Relaxed surfaces of Ni4Pt5 (I4/mmm)

Miller indices refer to the conventional cell with roughly a = 7.9 Å, c = 3.8 Å. A slab's termination, or an adsorbate's site, needn't be the most stable one. Unless it was free, the lattice is the bulk crystal's, which may come from another functional.

A (301) slab with CO added as an adsorbate (CNi16OPt20, net moment 15.4 μB), relaxed in RPBE with the first 18 atoms held:
38
Lattice="8.0849 0 0 4.0424 7.0806 0 0 0 20.9835" pbc="T T F"
Pt 2.694 1.554 5.938
Pt 5.391 1.554 5.938
Pt 4.042 3.917 5.914
Pt 5.454 6.294 5.908
Pt 10.716 6.294 5.908
Ni 8.085 1.586 5.984
Ni 6.796 3.965 6.029
Ni 9.373 3.965 6.029
Ni 8.085 6.293 6.069
Pt 1.388 2.383 8.119
Pt 6.697 2.383 8.119
Ni 8.085 4.791 8.098
Ni 2.773 0.017 8.158
Ni 5.312 0.017 8.158
Pt 8.085 0.006 8.165
Ni 4.042 2.329 8.211
Pt 5.414 4.713 8.174
Pt 10.756 4.713 8.174
Ni 4.042 0.841 10.258
Ni 2.773 3.165 10.317
Ni 5.311 3.165 10.317
Pt 8.085 3.157 10.34
Pt 6.706 5.543 10.327
Pt 9.463 5.543 10.327
Pt 1.387 0.791 10.356
Pt 6.697 0.791 10.356
Ni 4.042 5.47 10.38
Ni 4.042 3.946 12.407
Pt 2.708 1.64 12.525
Pt 5.376 1.64 12.525
Ni 5.324 6.31 12.527
Ni 10.844 6.31 12.527
Ni 8.084 1.524 12.582
Pt 6.678 3.962 12.582
Pt 9.491 3.962 12.582
Pt 8.084 6.346 12.572
C 4.042 7.034 13.806
O 4.042 7.041 14.998

A (301) slab with CO added as an adsorbate (CNi16OPt20, net moment 15.7 μB), relaxed in RPBE with the first 18 atoms held:
38
Lattice="8.0849 0 0 4.0424 7.0806 0 0 0 20.9835" pbc="T T F"
Pt 2.694 1.554 5.938
Pt 5.391 1.554 5.938
Pt 4.042 3.917 5.914
Pt 5.454 6.294 5.908
Pt 10.716 6.294 5.908
Ni 8.085 1.586 5.984
Ni 6.796 3.965 6.029
Ni 9.373 3.965 6.029
Ni 8.085 6.293 6.069
Pt 1.388 2.383 8.119
Pt 6.697 2.383 8.119
Ni 8.085 4.791 8.098
Ni 2.773 0.017 8.158
Ni 5.312 0.017 8.158
Pt 8.085 0.006 8.165
Ni 4.042 2.329 8.211
Pt 5.414 4.713 8.174
Pt 10.756 4.713 8.174
Ni 4.043 0.851 10.264
Ni 2.78 3.169 10.333
Ni 5.305 3.169 10.333
Pt 8.085 3.173 10.309
Pt 6.709 5.55 10.316
Pt 9.461 5.55 10.316
Pt 1.385 0.792 10.373
Pt 6.701 0.792 10.373
Ni 4.043 5.458 10.368
Pt 2.702 1.633 12.542
Pt 5.384 1.633 12.542
Ni 8.086 1.623 12.502
Ni 4.043 4.011 12.525
Ni 5.32 6.271 12.516
Ni 10.851 6.271 12.516
Pt 6.702 3.946 12.568
Pt 9.469 3.946 12.567
Pt 8.085 6.348 12.567
C 4.043 5.629 13.807
O 4.043 5.562 14.995
